Relaxed surfaces of CsTe2La8As5Ge2Au2 (R-3m)

Miller indices refer to the conventional cell with roughly a = 4.4 Å, c = 105.7 Å. A slab's termination, or an adsorbate's site, needn't be the most stable one. Unless it was free, the lattice is the bulk crystal's, which may come from another functional.

A (0001) slab with Cs2La2Te4 beyond the crystal's formula (As10Au4Cs4Ge4La18Te8), relaxed in r2SCAN+rVV10:
48
Lattice="4.4387 0 0 0 7.6881 0 0 0 60.8398" pbc="T T F"
La 0 0.162 8.715
Te 2.219 6.178 9.879
Te 0 2.637 10.121
Cs 2.219 1.257 12.82
Cs 0 5.138 12.848
Te 2.219 3.84 15.563
Te 0 7.684 15.581
La 0 2.56 17.466
La 2.219 6.401 17.47
As 2.219 1.279 19.235
As 0 5.12 19.238
La 2.219 3.84 20.98
La 0 7.686 20.979
As 0 2.559 22.76
As 2.219 6.404 22.759
La 2.219 1.279 24.482
La 0 5.123 24.481
Au 0 2.561 26.555
Ge 2.219 3.842 26.614
Au 2.219 6.405 26.555
Ge 0 7.686 26.615
La 2.219 1.281 28.667
La 0 5.125 28.667
As 0 2.563 30.42
As 2.219 6.407 30.42
La 0 0 32.173
La 2.219 3.844 32.173
Ge 2.219 1.284 34.225
Ge 0 5.128 34.226
Au 0 2.565 34.285
Au 2.219 6.409 34.285
La 0 0.002 36.358
La 2.219 3.846 36.358
As 0 2.565 38.081
As 2.219 6.41 38.079
La 2.219 1.284 39.861
La 0 5.129 39.86
As 0 0.002 41.604
As 2.219 3.849 41.601
La 0 2.568 43.37
La 2.219 6.409 43.374
Te 2.219 1.286 45.259
Te 0 5.129 45.277
Cs 0 0.025 48.02
Cs 2.219 3.831 47.992
Te 2.219 6.332 50.719
Te 0 2.791 50.961
La 2.219 1.119 52.125

A (0001) slab with Cs2Te4 beyond the crystal's formula (As10Au4Cs4Ge4La16Te8), relaxed in r2SCAN+rVV10:
46
Lattice="4.4387 0 0 0 7.6881 0 0 0 57.0474" pbc="T T F"
Te 4.418 2.614 8.066
Te 4.42 7.646 8.076
Cs 2.206 1.3 10.909
Cs 0.009 5.125 10.913
Te 4.436 2.57 13.679
Te 2.221 6.399 13.651
La 0 0 15.549
La 2.217 3.845 15.561
As 2.219 1.276 17.33
As 4.437 5.129 17.337
La 4.438 2.562 19.071
La 2.218 6.407 19.072
As 4.438 0.001 20.86
As 2.219 3.842 20.857
La 2.219 1.281 22.58
La 4.438 5.125 22.579
Au 4.438 0 24.658
Ge 4.438 2.563 24.716
Au 2.219 3.844 24.657
Ge 2.219 6.407 24.714
La 2.219 1.281 26.77
La 0 5.125 26.77
As 0 0 28.524
As 2.219 3.844 28.524
La 0 2.563 30.278
La 2.22 6.407 30.278
Ge 2.22 1.281 32.333
Ge 0 5.125 32.332
Au 0.001 0 32.389
Au 2.22 3.844 32.39
La 0.001 2.563 34.468
La 2.22 6.407 34.468
As 0.001 -0.001 36.188
As 2.22 3.846 36.19
La 2.22 1.281 37.975
La 0.001 5.127 37.976
As 0.001 2.559 39.71
As 2.22 6.412 39.717
La 0 0 41.498
La 2.221 3.843 41.487
Te 2.217 1.289 43.397
Te 0.003 5.118 43.368
Cs 4.429 2.563 46.134
Cs 2.233 6.388 46.138
Te 0.019 0.042 48.972
Te 0.021 5.074 48.981
